Relaxed structures: InAs0.9375Sb0.0625/In0.8125Al0.1875As0.9375Sb0.0625 on GaSb(001)

Each layer is strained to the substrate's lattice, and an alloy is one quasirandom cell.

A superlattice of the two layers (Al4As46In44Sb2), relaxed in r2SCAN:
96
Lattice="8.6394 0 0 0 8.6394 0 0 0 36.1945" pbc="T T T"
In 4.327 0 0.824
In 0.001 4.323 0.822
In 4.324 4.321 0.824
In 8.637 8.637 0.786
As 2.163 4.325 2.337
As 6.48 4.325 2.341
As 2.155 8.634 2.321
As 6.49 8.634 2.33
In 2.17 2.156 3.838
In 6.471 2.157 3.843
In 2.159 6.483 3.859
In 6.482 6.482 3.863
As 0.002 2.16 5.333
As 4.319 2.158 5.376
As 0.001 6.48 5.383
As 4.319 6.481 5.384
In 0 0.026 6.868
In 4.319 0.001 6.904
In 0 4.294 6.87
In 4.319 4.318 6.906
As 2.141 0.023 8.403
As 6.497 0.023 8.403
As 2.14 4.297 8.409
As 6.498 4.297 8.409
In 2.067 6.483 9.882
In 6.57 6.483 9.883
In 2.153 2.156 9.969
In 6.484 2.156 9.97
As 0 2.148 11.502
As 4.318 2.156 11.493
As 0 6.492 11.504
Sb 4.317 6.484 11.496
In -0.001 4.315 13.009
In 0 0.005 13.057
In 4.316 0.091 13.116
In 4.316 4.229 13.102
As 2.151 0.019 14.618
As 6.484 0.019 14.609
As 2.132 4.299 14.571
As 6.503 4.299 14.566
In 2.148 2.181 16.137
In 6.486 2.178 16.127
In 2.174 6.458 16.094
In 6.459 6.461 16.084
As 8.632 2.155 17.643
As 4.322 6.374 17.644
As 8.631 6.484 17.586
As 4.322 2.265 17.653
Al 4.328 4.321 19.051
In 8.621 4.335 19.112
In 4.317 8.638 19.054
In 8.634 8.623 19.13
As 2.284 4.325 20.455
As 6.345 4.325 20.511
As 2.187 8.634 20.595
As 6.444 8.635 20.603
In 2.222 2.208 22.034
In 2.226 6.431 22.044
In 6.404 2.181 22.078
In 6.401 6.459 22.088
As 0.013 2.189 23.469
As 0.013 6.45 23.473
As 4.29 2.18 23.693
As 4.29 6.46 23.703
In 0.095 0.001 24.944
Al 4.218 0.002 24.958
Al 4.307 4.318 25.036
In 8.638 4.319 25.015
As 2.256 4.319 26.42
As 6.373 4.318 26.417
As 2.27 0.001 26.457
Sb 6.385 0.001 26.459
In 2.224 2.185 27.976
In 2.225 6.454 27.974
In 6.428 2.269 28.06
In 6.427 6.371 28.058
As 0.026 6.459 29.449
As 0.027 2.181 29.453
As 4.301 2.278 29.623
As 4.301 6.362 29.623
In 0.004 8.638 30.946
In 4.323 0.001 31.006
In 0.034 4.321 30.99
Al 4.302 4.319 31.033
As 2.26 4.32 32.441
As 6.395 4.32 32.391
As 2.147 0 32.488
As 6.5 0 32.483
In 2.174 2.173 33.982
In 6.47 2.186 33.962
In 2.178 6.466 33.982
In 6.466 6.454 33.963
As 4.328 2.159 35.504
As 8.637 2.178 35.479
As 4.328 6.481 35.504
As 8.637 6.461 35.473
